Relaxed structures: R-3m PtCoO2(01-12) on Fd-3m C(110)

3 cells of PtCoO2(01-12) on 6 of C(110), with [01-1-1] along [1-1-1]; the film is strained by +3.2% and +0.1% in the plane and −1.1% along its normal. The learned potential PET-MAD placed the film on the substrate, for up to three pairs of terminations. DFT then relaxed up to 6 Å on each side of the interface, with the rest of the substrate held and the rest of the film rigid, and the same atoms of each slab alone.

The interface (132 C, 15 Co, 12 H, 30 O and 15 Pt atoms), relaxed in r2SCAN+rVV10:
204
Lattice="5.0329 3.5588 0 -5.0329 7.1176 0 0 0 38.4" pbc="T T F"
H -0.001 1.197 6.671
H -1.259 3.25 6.672
H 1.258 3.25 6.672
H 3.774 3.25 6.672
H -2.518 4.755 6.671
H -0.001 4.755 6.671
H 2.515 4.755 6.671
H -3.775 6.809 6.672
H -1.259 6.809 6.672
H 1.258 6.809 6.672
H -2.518 8.314 6.671
H -0.001 8.314 6.671
C 0 1.797 7.583
C 2.516 1.797 7.583
C -1.258 2.65 7.583
C 1.258 2.65 7.583
C -2.517 5.356 7.583
C 0 5.356 7.583
C 2.516 5.356 7.583
C -3.775 6.209 7.583
C -1.258 6.209 7.583
C 1.258 6.209 7.583
C 0 8.915 7.583
C -1.258 9.768 7.583
C 0 0.886 8.812
C -1.259 3.561 8.811
C 1.258 3.561 8.811
C 3.774 3.561 8.811
C -2.517 4.444 8.812
C 0 4.444 8.812
C 2.516 4.444 8.812
C -3.775 7.12 8.811
C -1.259 7.12 8.811
C 1.258 7.12 8.811
C -2.517 8.003 8.812
C 0 8.003 8.812
C 0 1.778 10.068
C -1.259 2.669 10.067
C 1.258 2.669 10.067
C 3.774 2.669 10.067
C -2.516 5.337 10.068
C 0 5.337 10.068
C 2.517 5.337 10.068
C -3.775 6.227 10.067
C -1.259 6.228 10.067
C 1.258 6.228 10.067
C -2.516 8.896 10.068
C 0 8.896 10.068
C 0 0.89 11.322
C -1.258 3.559 11.322
C 1.258 3.559 11.322
C 3.775 3.559 11.322
C -2.517 4.449 11.322
C 0 4.449 11.322
C 2.517 4.448 11.322
C -3.775 7.118 11.322
C -1.258 7.118 11.322
C 1.258 7.118 11.322
C -2.517 8.007 11.322
C 0 8.007 11.322
C 0 1.779 12.58
C 2.516 1.779 12.58
C -1.258 2.669 12.58
C 1.258 2.669 12.58
C 3.775 2.669 12.58
C -2.517 5.338 12.58
C 0 5.338 12.58
C 2.517 5.338 12.58
C -3.775 6.228 12.58
C -1.258 6.228 12.58
C 1.258 6.228 12.58
C 0 8.897 12.58
C 0 0.89 13.838
C -1.258 3.559 13.838
C 1.258 3.559 13.838
C 3.775 3.559 13.838
C -2.517 4.449 13.838
C 0 4.449 13.838
C 2.517 4.448 13.838
C -3.775 7.118 13.838
C -1.258 7.118 13.838
C 1.258 7.118 13.838
C -2.517 8.007 13.838
C 0 8.007 13.838
C 0 1.779 15.096
C 2.516 1.779 15.096
C -1.258 2.669 15.096
C 1.258 2.669 15.096
C 3.775 2.669 15.096
C -2.517 5.338 15.096
C 0 5.338 15.096
C 2.517 5.338 15.096
C -3.775 6.228 15.096
C -1.258 6.228 15.096
C 1.258 6.228 15.096
C 0 8.897 15.096
C 0 0.89 16.355
C -1.258 3.559 16.355
C 1.258 3.559 16.355
C 3.775 3.559 16.355
C -2.517 4.449 16.355
C 0 4.449 16.355
C 2.517 4.448 16.355
C -3.775 7.118 16.355
C -1.258 7.118 16.355
C 1.258 7.118 16.355
C -2.517 8.007 16.355
C 0 8.007 16.355
C -0.002 1.787 17.624
C 2.509 1.785 17.587
C -1.258 2.677 17.643
C 1.257 2.672 17.625
C 3.769 2.677 17.601
C -2.506 5.335 17.622
C 0.006 5.329 17.622
C 2.516 5.346 17.63
C -3.775 6.214 17.607
C -1.253 6.213 17.596
C 1.265 6.232 17.612
C -0.001 8.901 17.59
C -1.254 7.106 18.816
C 1.261 7.168 18.848
C -2.52 7.943 18.829
C -0.008 8 18.817
C 0.016 0.869 18.873
C 1.264 3.563 18.914
C 3.776 3.582 18.863
C 0.004 4.439 18.932
C 2.5 4.445 18.909
C -2.504 4.475 18.928
C -3.796 7.09 18.867
C -1.243 3.573 18.956
C 2.539 1.798 19.895
C 1.209 6.284 20.034
C -0.057 8.842 20.05
C -1.248 9.687 20.02
C 0.063 1.746 20.123
C 1.34 2.569 20.142
C -0.004 5.401 20.112
C 2.479 5.417 20.127
C -3.848 6.196 20.145
C -1.244 6.294 20.092
C -1.214 2.58 20.16
C -2.529 5.462 20.177
O 3.784 3.112 21.305
O 0.945 6.999 21.33
O 2.264 4.921 21.497
Co -0.864 7.59 21.509
Pt 0.501 0.36 21.807
Co 2.071 3.101 21.934
Co 0.484 5.314 22.026
Pt -2.686 4.716 22.101
Pt -1.208 2.514 22.262
O -2.794 8.365 22.336
O 0.395 3.565 22.626
O -1.195 5.927 22.576
O -0.622 8.116 23.696
O 2.689 3.369 23.791
O 1.008 5.718 23.89
Co -2.389 8.627 24.228
Pt 4.305 4.445 24.342
Co -0.75 6.291 24.325
Pt 0.912 9.242 24.288
Co 0.923 3.879 24.372
Pt 2.559 6.864 24.441
O 0.866 2.022 24.823
O -2.509 6.813 24.802
O -0.857 4.432 24.863
O -0.324 6.567 26.143
O -1.995 8.928 26.099
O 1.361 4.181 26.158
Co 1.266 2.341 26.637
Co -0.411 4.714 26.637
Pt 2.943 5.306 26.637
Co -2.089 7.086 26.637
Pt 1.265 7.679 26.637
Pt -0.412 10.051 26.637
O -0.497 2.873 27.135
O -2.175 5.246 27.135
O -3.852 7.618 27.135
O 1.679 2.633 28.445
O 0.002 5.006 28.445
O -1.676 7.378 28.445
Pt 3.271 3.759 28.911
Pt 1.593 6.131 28.911
Pt -0.085 8.504 28.911
Co -0.081 3.169 28.958
Co -1.758 5.541 28.958
Co -3.436 7.914 28.958
O -0.169 1.326 29.427
O -1.847 3.699 29.427
O -3.524 6.072 29.427
O 0.307 3.442 30.806
O -1.37 5.815 30.806
O -3.048 8.187 30.806
Co 0.149 1.551 31.228
Co -1.529 3.924 31.228
Pt 1.926 4.593 31.176
Co -3.206 6.296 31.228
Pt 0.249 6.965 31.176
Pt -1.429 9.338 31.176
O 3.469 5.679 31.705
O 1.792 8.051 31.705
O 0.114 10.424 31.705

The strained slab of R-3m PtCoO2(01-12) alone (15 Co, 30 O and 15 Pt atoms), relaxed in r2SCAN+rVV10:
60
Lattice="5.0329 3.5588 0 -5.0329 7.1176 0 0 0 24" pbc="T T F"
O 2.345 5.024 6.898
O 0.667 7.396 6.899
O -1.011 9.769 6.898
Pt -1.147 2.555 7.444
Co 2.317 3.225 7.392
Pt -2.824 4.927 7.444
Co 0.64 5.597 7.392
Pt -4.502 7.3 7.444
Co -1.038 7.97 7.392
O 0.482 3.706 7.833
O -1.196 6.079 7.833
O -2.873 8.452 7.833
O 2.633 3.448 9.201
O 0.955 5.82 9.201
O -0.723 8.193 9.201
Co 0.86 3.974 9.667
Pt 4.213 4.565 9.713
Co -0.818 6.346 9.667
Pt 2.535 6.938 9.713
Co -2.495 8.719 9.667
Pt 0.858 9.31 9.713
O 0.768 2.129 10.184
O -0.91 4.502 10.184
O -2.588 6.874 10.184
O 1.268 4.263 11.502
O -0.409 6.635 11.502
O -2.087 9.008 11.502
Co 1.178 2.419 12
Co -0.5 4.792 12
Pt 2.854 5.384 12
Co -2.178 7.164 12
Pt 1.177 7.757 12
Pt -0.501 10.13 12
O -0.585 2.951 12.498
O -2.263 5.324 12.498
O -3.941 7.696 12.498
O 1.591 2.711 13.807
O -0.087 5.084 13.807
O -1.764 7.456 13.807
Co -0.169 3.247 14.321
Pt 3.182 3.837 14.274
Co -1.847 5.619 14.321
Pt 1.505 6.209 14.274
Co -3.524 7.992 14.321
Pt -0.173 8.582 14.274
O -0.257 1.405 14.79
O -1.935 3.777 14.79
O -3.613 6.15 14.79
O 0.219 3.52 16.169
O -1.459 5.893 16.169
O -3.136 8.265 16.169
Pt 1.838 4.671 16.54
Pt 0.16 7.043 16.54
Pt -1.517 9.416 16.54
Co 0.06 1.629 16.591
Co -1.617 4.002 16.591
Co -3.295 6.374 16.591
O 3.381 5.757 17.068
O 1.703 8.129 17.068
O 0.026 10.502 17.068
